Relaxed structures: Im-3m Nb(100) on R-3m CdCl2(0001)

6 cells of Nb(100) on 5 of CdCl2(0001), with [010] along [10-10]; the film is strained by +0.9% and −2.9% in the plane and +1.3% along its normal. The learned potential PET-MAD placed the film on the substrate, for up to three pairs of terminations. DFT then relaxed up to 6 Å on each side of the interface, with the rest of the substrate held and the rest of the film rigid, and the same atoms of each slab alone.

The interface (Cd20Cl40Nb42), relaxed in r2SCAN+rVV10:
102
Lattice="0 6.6513 0 -9.6003 -3.3256 0 0 0 46.08" pbc="T T F"
Cl -7.683 -2.219 6.815
Cl -5.763 1.106 6.815
Cl -1.923 1.107 6.815
Cl -3.843 4.432 6.815
Cl -0.003 4.432 6.815
Cd -7.682 -0.001 8.259
Cd -3.842 -0.001 8.259
Cd -0.002 -0.001 8.259
Cd -5.762 3.325 8.259
Cd -1.922 3.325 8.259
Cl -5.763 -1.109 9.694
Cl -7.683 2.217 9.694
Cl -3.843 2.217 9.694
Cl -0.003 2.217 9.694
Cl -1.923 5.542 9.694
Cl -7.68 0 12.656
Cl -3.84 0 12.656
Cl 0 0 12.656
Cl -5.76 3.326 12.656
Cl -1.92 3.326 12.656
Cd -5.76 -1.109 14.096
Cd -7.68 2.217 14.096
Cd -3.84 2.217 14.096
Cd 0 2.217 14.096
Cd -1.92 5.543 14.096
Cl -7.68 -2.217 15.535
Cl -5.76 1.109 15.535
Cl -1.92 1.109 15.535
Cl -3.84 4.434 15.535
Cl 0 4.434 15.535
Cl -5.76 -1.109 18.448
Cl -7.68 2.217 18.448
Cl -3.84 2.217 18.448
Cl 0 2.217 18.448
Cl -1.92 5.543 18.448
Cd -7.68 -2.217 19.888
Cd -5.76 1.109 19.888
Cd -1.92 1.109 19.888
Cd -3.84 4.434 19.888
Cd 0 4.434 19.888
Cl -7.68 0 21.327
Cl -3.84 0 21.327
Cl 0 0 21.327
Cl -5.76 3.326 21.327
Cl -1.92 3.326 21.327
Cl -4.471 4.666 24.151
Cl -9.01 1.158 24.251
Cl -1.839 1.766 24.361
Cl -7.934 -2.535 24.683
Cl -5.176 1.132 24.678
Cd -7.17 -0.269 24.904
Cd -2.71 -0.356 25.304
Cd -1.522 3.908 25.622
Cd -5.781 3.309 25.766
Cl -7.285 -0.523 27.718
Cl -4.039 2.861 27.724
Cd -1.065 6.106 27.686
Cl -4.188 -0.481 27.787
Cl -7.397 2.781 27.775
Cl -0.814 2.807 27.939
Nb -7.071 -2.175 29.697
Nb -7.052 1.108 29.69
Nb -4.289 1.163 29.701
Nb -4.267 4.47 29.716
Nb -0.846 1.184 30.022
Nb -0.829 4.385 30.035
Nb -2.45 -0.503 31.429
Nb -8.844 2.824 31.439
Nb -8.816 -0.503 31.475
Nb -5.643 -0.497 31.495
Nb -5.654 2.832 31.488
Nb -2.471 2.819 31.47
Nb -7.252 -2.158 33.105
Nb -7.25 1.189 33.109
Nb -4.026 1.176 33.105
Nb -0.84 1.164 33.136
Nb -4.022 4.518 33.096
Nb -0.837 4.509 33.136
Nb -8.831 -0.47 34.78
Nb -5.631 -0.47 34.78
Nb -2.431 -0.47 34.78
Nb -8.831 2.856 34.78
Nb -5.631 2.856 34.78
Nb -2.431 2.856 34.78
Nb -7.231 -2.132 36.458
Nb -7.231 1.193 36.458
Nb -4.031 1.193 36.458
Nb -0.831 1.193 36.458
Nb -4.031 4.519 36.458
Nb -0.831 4.519 36.458
Nb -8.832 -0.472 38.129
Nb -5.632 -0.472 38.129
Nb -2.432 -0.472 38.129
Nb -8.832 2.853 38.129
Nb -5.632 2.853 38.129
Nb -2.432 2.853 38.129
Nb -7.234 -2.139 39.628
Nb -7.234 1.186 39.628
Nb -4.034 1.186 39.628
Nb -0.834 1.186 39.628
Nb -4.034 4.512 39.628
Nb -0.834 4.512 39.628

The strained slab of Im-3m Nb(100) alone (Nb42), relaxed in r2SCAN+rVV10:
42
Lattice="0 6.6513 0 -9.6003 -3.3256 0 0 0 23.04" pbc="T T F"
Nb -7.024 -2.162 6.689
Nb -7.024 1.163 6.689
Nb -3.824 1.163 6.689
Nb -0.624 1.163 6.689
Nb -3.824 4.489 6.689
Nb -0.624 4.489 6.689
Nb -8.625 -0.497 8.176
Nb -5.425 -0.497 8.176
Nb -2.224 -0.497 8.176
Nb -8.625 2.828 8.176
Nb -5.425 2.828 8.176
Nb -2.224 2.828 8.176
Nb -7.024 -2.159 9.833
Nb -7.024 1.166 9.833
Nb -3.824 1.166 9.833
Nb -0.624 1.166 9.833
Nb -3.824 4.492 9.833
Nb -0.624 4.492 9.833
Nb -8.623 -0.496 11.518
Nb -5.423 -0.496 11.518
Nb -2.223 -0.495 11.518
Nb -8.623 2.83 11.518
Nb -5.423 2.83 11.518
Nb -2.223 2.83 11.518
Nb -7.023 -2.158 13.195
Nb -7.023 1.167 13.195
Nb -3.823 1.167 13.195
Nb -0.623 1.167 13.195
Nb -3.823 4.493 13.195
Nb -0.623 4.493 13.195
Nb -8.625 -0.498 14.866
Nb -5.425 -0.498 14.866
Nb -2.225 -0.498 14.866
Nb -8.625 2.828 14.866
Nb -5.425 2.828 14.866
Nb -2.225 2.828 14.866
Nb -7.026 -2.165 16.366
Nb -7.026 1.16 16.366
Nb -3.826 1.16 16.366
Nb -0.626 1.16 16.366
Nb -3.826 4.486 16.366
Nb -0.626 4.486 16.366
